Relaxed surfaces of Cu2MgGeSe4 (I-42m)

Miller indices refer to the conventional cell with roughly a = 5.8 Å, c = 11.2 Å. A slab's termination, or an adsorbate's site, needn't be the most stable one. Unless it was free, the lattice is the bulk crystal's, which may come from another functional.

A (211) slab (10 Cu, 5 Ge, 5 Mg and 20 Se atoms), relaxed in r2SCAN+rVV10 with the first 16 atoms held:
40
Lattice="6.8172 0 0 -0.3288 10.5508 0 0 0 27.5786" pbc="T T F"
Se 1.97 8.391 11.472
Ge 6.488 9.012 11.729
Se 0.878 4.399 12.126
Cu 5.462 5.238 12.35
Se 0.051 0.674 12.643
Mg 4.435 1.465 12.97
Se 5.313 7.49 13.157
Cu 3.08 8.242 13.591
Se 4.352 3.848 13.955
Ge 2.053 4.469 14.212
Se 2.931 10.407 14.608
Cu 1.027 0.695 14.832
Se 2.105 6.682 15.126
Mg 6.488 7.473 15.453
Se 0.878 2.947 15.64
Cu 5.462 3.699 16.074
Se 2.761 3.394 7.42
Se 1.158 6.477 8.054
Cu 0.71 4.293 8.346
Se 6.418 2.317 8.834
Cu 5.99 6.464 9.136
Ge 4.19 3.079 9.24
Se 5.52 8.891 9.557
Se 4.376 5.257 10.284
Cu 3.512 9.79 10.335
Mg 1.953 6.067 10.437
Se 3.128 1.472 10.712
Cu 0.787 2.257 10.922
Se 6.36 9.843 16.452
Ge 4.053 10.519 16.715
Se 5.648 5.804 17.197
Mg 2.781 3.652 17.319
Cu 2.21 7 17.425
Se 4.7 2.074 17.733
Se 2.815 9.173 18.303
Cu 0.418 8.792 18.36
Mg 4.411 7.263 18.971
Se 2.477 5.366 19.145
Ge -0.024 5.362 19.538
Se 6.503 7.715 20.29

A (001) slab (6 Cu, 3 Ge, 3 Mg and 12 Se atoms), relaxed in r2SCAN+rVV10:
24
Lattice="5.6989 0 0 0 5.6989 0 0 0 30.816" pbc="T T F"
Cu 0 2.849 8.282
Se 1.679 1.382 8.403
Se 4.02 4.316 8.403
Mg 0 0 9.864
Ge 2.849 2.849 9.904
Se 4.204 1.514 11.368
Se 1.495 4.185 11.368
Cu 2.849 0 12.64
Cu 0 2.849 12.67
Se 1.347 1.34 13.95
Se 4.352 4.358 13.95
Ge 0 0 15.408
Mg 2.849 2.849 15.408
Se 4.352 1.34 16.866
Se 1.347 4.358 16.866
Cu 0 2.849 18.146
Cu 2.849 0 18.176
Se 1.495 1.514 19.448
Se 4.204 4.185 19.448
Ge 2.849 2.849 20.912
Mg 0 0 20.952
Se 4.02 1.382 22.413
Se 1.679 4.316 22.413
Cu 0 2.849 22.534

A (102) slab (12 Cu, 6 Ge, 6 Mg and 24 Se atoms), relaxed in r2SCAN+rVV10:
48
Lattice="5.6989 0 0 0 15.8382 0 0 0 24.4428" pbc="T T F"
Se 1.631 2.189 6.919
Se 1.291 9.979 6.929
Se 1.382 5.999 7.184
Se 1.473 13.803 7.282
Mg 0.407 0.251 7.855
Cu 0.485 3.96 7.859
Cu 0.25 11.853 7.854
Ge 0.564 8.053 7.993
Cu 2.427 9.769 9.017
Cu 2.548 1.928 9.066
Se 4.025 11.703 9.149
Mg 2.916 5.772 9.234
Se 4.247 8.051 9.231
Ge 2.791 13.771 9.232
Se 4.328 3.653 9.314
Se 4.04 15.813 9.385
Se 1.322 1.829 11.152
Cu 5.558 7.733 11.223
Se 1.416 9.6 11.198
Mg 5.64 11.732 11.178
Se 1.439 13.831 11.227
Cu 5.614 15.702 11.203
Ge 5.675 3.798 11.279
Se 1.295 5.806 11.297
Se 4.144 7.698 13.146
Se 4.266 3.905 13.245
Cu 2.709 5.772 13.22
Ge 2.825 9.706 13.164
Cu 2.764 13.64 13.24
Se 4.289 15.512 13.216
Mg 2.791 1.772 13.265
Se 4.171 11.676 13.291
Se 1.479 9.852 15.129
Se 1.191 13.53 15.058
Se 1.397 5.453 15.212
Mg 0.066 7.733 15.208
Ge 5.64 15.572 15.21
Se 1.175 1.801 15.294
Cu 5.276 3.736 15.426
Cu 5.397 11.577 15.377
Ge 3.413 5.452 16.45
Cu 3.099 1.652 16.588
Cu 3.335 9.545 16.584
Mg 3.256 13.254 16.588
Se 4.322 15.54 17.161
Se 4.232 7.505 17.259
Se 4.14 3.526 17.513
Se 4.481 11.316 17.524

A (111) slab (12 Cu, 6 Ge, 6 Mg and 24 Se atoms), relaxed in r2SCAN+rVV10 with the first 20 atoms held:
48
Lattice="8.0594 0 0 -4.0297 11.7124 0 0 0 25.2265" pbc="T T F"
Se -1.901 6.531 10.499
Se 1.901 6.531 10.499
Cu 2.015 1.888 10.944
Cu 6.045 1.888 10.944
Se 0 3.141 11.282
Se 4.03 3.063 11.495
Mg 0 10.326 11.89
Ge 4.03 10.326 11.89
Se -2.129 11.694 12.391
Se 2.129 11.694 12.391
Cu -2.015 7.051 12.836
Cu 2.015 7.051 12.836
Se 4.03 8.304 13.173
Se 0 8.225 13.387
Mg 0 3.777 13.781
Ge 4.03 3.777 13.781
Se 2.129 5.145 14.283
Se 5.931 5.145 14.283
Cu 2.015 0.502 14.727
Cu 6.045 0.502 14.727
Se 4.03 4.831 7.32
Ge 4.03 0.023 7.576
Se 0 4.673 7.648
Cu 2.11 3.664 7.747
Cu 5.95 3.664 7.747
Se 2.233 1.477 8.561
Se 5.826 1.477 8.561
Mg 0 0.553 9.1
Se 0 9.916 9.331
Cu -1.917 8.664 9.603
Cu 1.917 8.664 9.603
Se 4.03 9.723 9.552
Mg 4.03 5.126 9.821
Ge 0 5.185 9.936
Se 4.03 1.865 15.186
Se 0 1.7 15.313
Ge 0 9.01 15.692
Mg 4.03 8.812 15.79
Se -1.916 10.312 16.2
Se 1.916 10.312 16.2
Cu -1.916 5.805 16.636
Cu 1.916 5.805 16.636
Mg 4.03 3.899 16.914
Se 0 7.114 17.106
Ge 0 2.952 17.313
Se 4.03 6.707 17.298
Se 1.834 3.905 18.273
Se 6.225 3.905 18.273

A (323) slab (16 Cu, 8 Ge, 8 Mg and 32 Se atoms), relaxed in r2SCAN+rVV10 with the first 24 atoms held:
64
Lattice="10.556 0 0 -4.1903 11.6559 0 0 0 25.8196" pbc="T T F"
Ge 9.018 0.84 10.789
Se 4.135 10.215 11.023
Cu 5.278 2.09 11.151
Se 0.179 11.543 11.403
Mg 1.538 3.339 11.514
Se 0.672 0.917 11.708
Se 7.533 2.338 11.924
Cu 8.355 4.589 11.877
Ge 4.615 5.839 12.24
Se 3.922 3.558 12.474
Cu 0.875 7.088 12.603
Se -0.033 4.885 12.854
Mg -2.864 8.338 12.966
Se 6.826 5.916 13.159
Cu 3.952 9.587 13.329
Se 3.13 7.337 13.375
Ge 0.212 10.837 13.691
Se -0.48 8.556 13.926
Cu 0.663 0.431 14.054
Se 6.12 9.883 14.305
Mg 7.479 1.68 14.417
Se 2.423 10.914 14.611
Se 2.918 0.679 14.826
Cu 3.74 2.93 14.78
Se 4.843 9.253 7.349
Se 2.596 10.222 7.386
Ge 3.102 2.246 7.487
Cu 6.884 0.714 8.132
Se -1.568 11.558 8.085
Mg 6.52 11.017 8.205
Se 9.15 1.451 8.494
Se 5.321 2.326 8.725
Cu -0.526 3.601 8.918
Ge -1.296 7.635 8.894
Se 1.767 3.837 9
Mg 6.201 4.56 9.428
Se 8.584 5.287 9.561
Cu 2.304 6.036 9.555
Cu 5.488 8.807 9.589
Se 4.611 6.507 9.938
Mg 1.786 10.039 9.871
Se 0.81 7.672 10.262
Se -2.84 8.924 10.431
Cu -2 11.192 10.41
Ge -0.089 4.306 15.159
Se -0.694 1.967 15.319
Cu 6.812 5.614 15.573
Se 5.957 3.33 15.722
Se 2.189 4.449 15.923
Mg 3.041 6.998 15.968
Cu -0.536 7.898 16.263
Se -1.495 5.708 16.391
Ge 6.191 9.186 16.632
Se 5.403 6.975 16.932
Cu 2.639 10.439 16.963
Se 1.482 8.428 17.334
Cu -0.037 1.07 17.36
Mg -1.226 11.361 17.378
Cu 2.259 2.773 17.498
Ge 4.678 2.425 17.558
Se -2.213 9.048 17.596
Se 4.865 10.811 17.755
Se 5.377 0.291 18.189
Se 1.579 1.186 18.941

A (321) slab (14 Cu, 7 Ge, 7 Mg and 28 Se atoms), relaxed in r2SCAN+rVV10 with the first 24 atoms held:
56
Lattice="6.8172 0 0 1.7244 16.7438 0 0 0 26.5419" pbc="T T F"
Cu 1.027 2.67 11.168
Se 6.54 11.789 11.353
Mg 4.106 12.619 11.559
Se 0.878 4.961 11.854
Cu 5.462 5.825 11.95
Se 4.023 15.122 12.18
Ge 1.724 15.774 12.342
Se 5.313 8.171 12.415
Cu 3.08 8.979 12.733
Se 6.869 1.355 12.918
Mg 4.435 2.185 13.124
Se 2.931 11.271 13.418
Cu 7.515 12.134 13.515
Se 4.352 4.687 13.744
Ge 2.053 5.34 13.906
Se 7.366 14.48 13.98
Cu 5.133 15.289 14.297
Se 2.105 7.664 14.482
Mg 6.488 8.495 14.688
Se 3.26 0.837 14.983
Cu 1.027 1.7 15.079
Se 6.405 10.997 15.309
Se 0.878 4.046 15.544
Ge 4.106 11.649 15.471
Se 3.274 2.864 7.201
Se 7.386 5.951 7.644
Cu 1.306 3.795 7.933
Cu 5.622 6.959 8.683
Se 5.212 9.259 8.734
Se 6.695 2.361 9.085
Se 3.344 12.613 9.137
Ge 4.451 3.156 9.16
Cu 3.166 10.377 9.532
Mg 1.839 6.264 9.796
Se 4.305 5.461 9.913
Cu 8.133 12.957 10.117
Se 7.605 15.373 10.202
Se 1.908 8.744 10.618
Ge 6.428 9.471 10.74
Se 3.284 1.837 10.859
Cu 5.58 16.292 10.857
Mg 2.242 15.245 15.736
Cu 5.381 4.847 15.911
Se 4.352 13.918 16.155
Se 5.664 7.095 16.674
Cu 2.243 8.306 16.705
Se 6.862 0.624 16.981
Ge 4.496 1.152 17.131
Mg 2.734 4.875 17.189
Se 2.855 10.582 17.254
Cu 7.27 10.211 17.351
Se 4.729 3.473 17.754
Mg 4.42 8.781 18.224
Se 2.481 6.932 18.643
Ge 6.811 7.007 19.056
Se 6.528 9.454 19.423

A (112) slab (8 Cu, 4 Ge, 4 Mg and 16 Se atoms), relaxed in r2SCAN+rVV10 with the first 16 atoms held:
32
Lattice="6.8172 0 0 0 8.0594 0 0 0 24.9323" pbc="T T F"
Ge 4.435 0 10.41
Cu 1.027 2.015 10.41
Mg 4.435 4.03 10.41
Cu 1.027 6.045 10.41
Se 2.136 0 11.082
Se 5.61 1.901 11.272
Se 2.002 4.03 11.266
Se 5.61 6.158 11.272
Mg 2.053 0 13.661
Cu 5.462 2.015 13.661
Ge 2.053 4.03 13.661
Cu 5.462 6.045 13.661
Se 6.571 4.03 14.333
Se 6.437 0 14.516
Se 3.228 2.129 14.522
Se 3.228 5.931 14.522
Ge 0.185 4.03 6.659
Cu 3.568 2.099 7.787
Se 4.805 4.03 7.838
Cu 3.568 5.96 7.787
Se 4.568 0 8.012
Se 1.281 2.227 8.002
Se 1.281 5.833 8.002
Mg 0.282 0 8.34
Ge 6.471 0 16.947
Cu 3.078 2.008 16.966
Mg 6.417 4.03 16.979
Cu 3.078 6.052 16.966
Se 4.186 0 17.659
Se 3.984 4.03 17.741
Se 0.803 1.88 17.811
Se 0.803 6.179 17.811

A (215) slab (14 Cu, 7 Ge, 7 Mg and 28 Se atoms), relaxed in r2SCAN+rVV10 with the first 20 atoms held:
56
Lattice="10.556 0 0 -2.8643 10.1599 0 0 0 25.8067" pbc="T T F"
Cu 0.663 9.088 10.907
Se -1.505 10.065 11.201
Mg 2.864 5.823 11.323
Se 0.48 6.784 11.539
Cu 5.066 2.558 11.739
Se 2.811 3.331 11.986
Se 5.056 0.213 12.231
Ge 4.403 9.453 12.155
Cu 6.604 6.188 12.572
Se 4.436 7.166 12.866
Mg 8.805 2.924 12.988
Se 6.421 3.884 13.204
Cu -2.414 9.819 13.404
Se 8.752 0.431 13.651
Ge -0.212 6.554 13.821
Se 8.133 7.473 13.896
Cu 1.989 3.289 14.237
Se -0.179 4.267 14.531
Mg 4.19 0.024 14.653
Se 1.806 0.985 14.869
Se -2.253 8.698 7.266
Se -0.041 5.376 7.52
Ge -0.442 7.577 8.021
Se 1.877 2.263 8.249
Cu 2.022 4.623 8.26
Ge 6.183 5.105 8.4
Se 1.429 8.965 8.541
Se 3.837 5.874 8.942
Cu 3.527 8.143 9.065
Mg 4.003 1.281 9.193
Se 5.945 2.828 9.476
Mg 7.475 8.642 9.674
Cu -0.853 5.68 9.77
Cu 7.999 1.857 9.867
Se 5.106 9.675 9.859
Se 7.396 6.179 10.319
Ge 1.236 2.222 10.509
Se -0.908 3.287 10.586
Cu 3.75 7.075 15.164
Se 1.346 7.674 15.275
Ge 5.778 3.674 15.514
Se 3.557 4.649 15.51
Cu 8.117 0.071 15.952
Se 5.901 1.319 16.085
Mg 7.135 7.256 16.377
Cu -1.08 3.934 16.841
Se 4.825 8.168 16.909
Ge 1.018 0.617 17.149
Se 7.18 4.721 17.052
Cu 0 7.194 17.148
Se 9.409 1.565 17.285
Mg 1.922 4.048 17.434
Cu 4.218 1.504 17.549
Se -1.756 8.534 17.919
Se 0.022 5.279 18.443
Se 2.344 1.859 18.714

A (323) slab (16 Cu, 8 Ge, 8 Mg and 32 Se atoms), relaxed in r2SCAN+rVV10 with the first 24 atoms held:
64
Lattice="10.556 0 0 -4.1903 11.6559 0 0 0 25.803" pbc="T T F"
Se -2.811 8.996 10.835
Cu -1.989 11.246 10.789
Ge 9.018 0.84 11.151
Se 4.135 10.215 11.386
Cu 5.278 2.09 11.514
Se 0.179 11.543 11.765
Mg 1.538 3.339 11.877
Se 0.672 0.917 12.071
Cu 8.355 4.589 12.24
Se 7.533 2.338 12.286
Ge 4.615 5.839 12.603
Se 3.922 3.558 12.837
Cu 0.875 7.088 12.966
Se -0.033 4.885 13.217
Mg -2.864 8.338 13.329
Se 6.826 5.916 13.522
Se 3.13 7.337 13.738
Cu 3.952 9.587 13.691
Ge 0.212 10.837 14.054
Se -0.48 8.556 14.289
Cu 0.663 0.431 14.417
Se 6.12 9.883 14.668
Mg 7.479 1.68 14.78
Se 2.423 10.914 14.974
Se -1.359 8.101 7.354
Se 4.683 9.222 7.681
Ge 3.192 2.452 7.763
Cu -0.03 9.98 7.813
Se 2.305 10.486 7.802
Se 2.647 0.065 8.435
Mg 6.559 10.879 8.358
Cu 6.936 0.949 8.515
Se 9.237 1.401 8.833
Se 5.323 2.476 9.113
Cu -0.467 3.552 9.206
Se 1.809 3.858 9.356
Ge -1.292 7.559 9.57
Mg 6.201 4.7 9.772
Se 8.641 5.228 9.907
Cu 2.358 6.051 9.871
Cu 5.488 8.892 9.873
Se 4.619 6.591 10.316
Mg 1.781 10.094 10.301
Se 0.874 7.672 10.629
Cu 3.642 2.93 15.218
Se 2.943 0.588 15.309
Ge 0 4.301 15.567
Se -0.667 1.948 15.66
Cu 6.8 5.387 15.933
Se 5.862 3.143 16.135
Mg 2.879 6.847 16.327
Se 2.159 4.324 16.501
Cu -0.761 7.854 16.62
Se -1.531 5.618 16.768
Ge 6.089 9.073 16.96
Se 5.335 6.842 17.172
Mg -0.514 10.662 17.332
Cu 8.881 0.864 17.444
Cu 2.409 10.613 17.435
Se 1.324 8.452 17.625
Ge 6.778 1.83 18.027
Se -2.356 9.044 18.031
Se 4.657 10.414 18.322
Se 5.203 0.339 18.9

A (111) slab (12 Cu, 6 Ge, 6 Mg and 24 Se atoms), relaxed in r2SCAN+rVV10 with the first 19 atoms held:
48
Lattice="8.0594 0 0 -4.0297 11.7124 0 0 0 25.2765" pbc="T T F"
Se 4.03 3.063 10.549
Mg 0 10.326 10.944
Ge 4.03 10.326 10.944
Se -2.129 11.694 11.445
Se 2.129 11.694 11.445
Cu -2.015 7.051 11.89
Cu 2.015 7.051 11.89
Se 4.03 8.304 12.227
Se 0 8.225 12.441
Mg 0 3.777 12.836
Ge 4.03 3.777 12.836
Se 2.129 5.145 13.337
Se 5.931 5.145 13.337
Cu 2.015 0.502 13.781
Cu 6.045 0.502 13.781
Se 4.03 1.754 14.119
Se 0 1.676 14.333
Ge 0 8.94 14.727
Mg 4.03 8.94 14.727
Ge 4.03 0.328 6.95
Se 2.2 1.798 7.602
Se 5.859 1.798 7.602
Mg 0 0.703 8.135
Se 0 9.951 8.382
Ge 0 5.08 8.563
Se 4.03 9.842 8.592
Cu -1.942 8.738 8.7
Cu 1.942 8.738 8.7
Se -1.825 6.561 9.513
Se 1.825 6.561 9.513
Mg 4.03 5.417 9.628
Cu 1.965 1.91 9.978
Cu 6.095 1.91 9.978
Se 0 3.244 10.313
Se -1.915 10.322 15.185
Se 1.915 10.322 15.185
Cu 2.03 5.794 15.692
Cu 6.03 5.794 15.692
Se 0 7.022 16.096
Se 4.03 6.92 16.205
Ge 0 2.53 16.615
Mg 4.03 2.445 16.702
Se 1.882 3.853 17.129
Se 6.177 3.853 17.129
Cu -1.963 11.49 17.203
Cu 1.963 11.49 17.203
Se 0 0.534 17.926
Se 4.03 0.358 18.177

A (101) slab (12 Cu, 6 Ge, 6 Mg and 24 Se atoms), relaxed in r2SCAN+rVV10 with the first 22 atoms held:
48
Lattice="6.8172 0 0 -2.0532 10.3543 0 0 0 29.4995" pbc="T T F"
Se 1.175 4.076 11.554
Se 3.557 9.253 11.554
Mg 4.435 1.096 12.22
Mg 0 6.273 12.22
Se 2.002 0.559 12.886
Se 4.384 5.736 12.886
Cu 1.027 2.664 13.485
Cu 3.409 7.841 13.485
Se 5.61 2.212 14.227
Se 1.175 7.389 14.227
Ge 4.435 4.233 14.75
Ge 0 9.41 14.75
Se 2.136 3.811 15.273
Se 4.518 8.988 15.273
Cu 5.462 0.624 16.015
Cu 1.027 5.801 16.015
Se 5.61 5.172 16.614
Se 1.175 10.349 16.614
Mg 2.053 2.192 17.28
Mg 4.435 7.369 17.28
Se 6.437 1.655 17.946
Se 2.002 6.832 17.946
Se -0.027 4.699 7.742
Se 2.172 9.503 7.75
Cu 3.507 1.102 8.856
Se 1.216 1.291 8.979
Se 3.334 6.116 8.954
Cu -1.195 6.295 8.977
Mg 5.867 0.228 9.242
Ge 0.099 3.362 9.553
Ge 2.241 8.057 9.664
Se 4.605 2.672 10.2
Se -0.078 7.897 10.264
Cu 3.398 4.779 10.899
Cu -0.948 10.045 10.868
Cu 5.629 3.834 18.613
Cu 1.071 9.024 18.617
Se 3.328 3.285 19.162
Se -1.276 8.5 19.308
Ge 2.012 5.149 19.831
Ge 6.465 0.371 19.951
Mg 3.037 7.98 20.276
Cu 5.273 6.463 20.497
Se 2.086 10.244 20.475
Cu 2.507 1.651 20.572
Se -0.142 4.648 20.561
Se 3.238 5.981 21.69
Se 0.682 1.1 21.83

A (110) slab (6 Cu, 3 Ge, 3 Mg and 12 Se atoms), relaxed in r2SCAN+rVV10 with the first 8 atoms held:
24
Lattice="6.8172 0 0 -2.0532 6.5006 0 0 0 24.508" pbc="T T F"
Se 5.642 0.861 11.19
Cu 3.409 0 11.303
Cu -1.027 3.25 11.303
Se 1.207 4.112 11.417
Mg 0 0 13.318
Se 2.433 0.856 13.318
Ge 2.382 3.25 13.318
Se 4.681 3.922 13.318
Se 1.184 4.129 6.952
Se 5.693 0.824 7.329
Cu -0.665 3.077 7.792
Cu 1.629 6.208 7.792
Mg 2.227 3.364 9.096
Ge 6.789 0.021 9.243
Se 2.265 0.752 9.337
Se 4.73 4.114 9.337
Se 1.219 4.103 15.225
Cu 3.45 0.047 15.366
Cu 5.758 3.196 15.366
Se 5.706 0.815 15.477
Mg 2.851 2.907 16.819
Se 2.41 0.519 17.462
Se 4.995 4.047 17.462
Ge -2.022 6.478 17.553

A (001) slab (8 Cu, 4 Ge, 4 Mg and 16 Se atoms), relaxed in r2SCAN+rVV10 with the first 10 atoms held:
32
Lattice="5.6989 0 0 0 5.6989 0 0 0 36.3147" pbc="T T F"
Ge 0 0 15.408
Mg 2.849 2.849 15.408
Se 4.355 1.344 16.865
Se 1.344 4.355 16.865
Cu 2.849 0 18.157
Cu 0 2.849 18.157
Se 1.505 1.505 19.45
Se 4.194 4.194 19.45
Mg 0 0 20.907
Ge 2.849 2.849 20.907
Cu 0 2.849 8.282
Se 1.679 1.382 8.403
Se 4.02 4.316 8.403
Mg 0 0 9.864
Ge 2.849 2.849 9.904
Se 4.204 1.514 11.368
Se 1.495 4.185 11.368
Cu 2.849 0 12.641
Cu 0 2.849 12.67
Se 1.347 1.34 13.95
Se 4.352 4.358 13.95
Se 4.197 1.509 22.365
Se 1.502 4.19 22.365
Cu 2.849 0 23.645
Cu 0 2.849 23.674
Se 1.355 1.336 24.947
Se 4.344 4.363 24.947
Ge 0 0 26.411
Mg 2.849 2.849 26.451
Se 4.528 1.467 27.912
Se 1.171 4.232 27.912
Cu 2.849 0 28.033
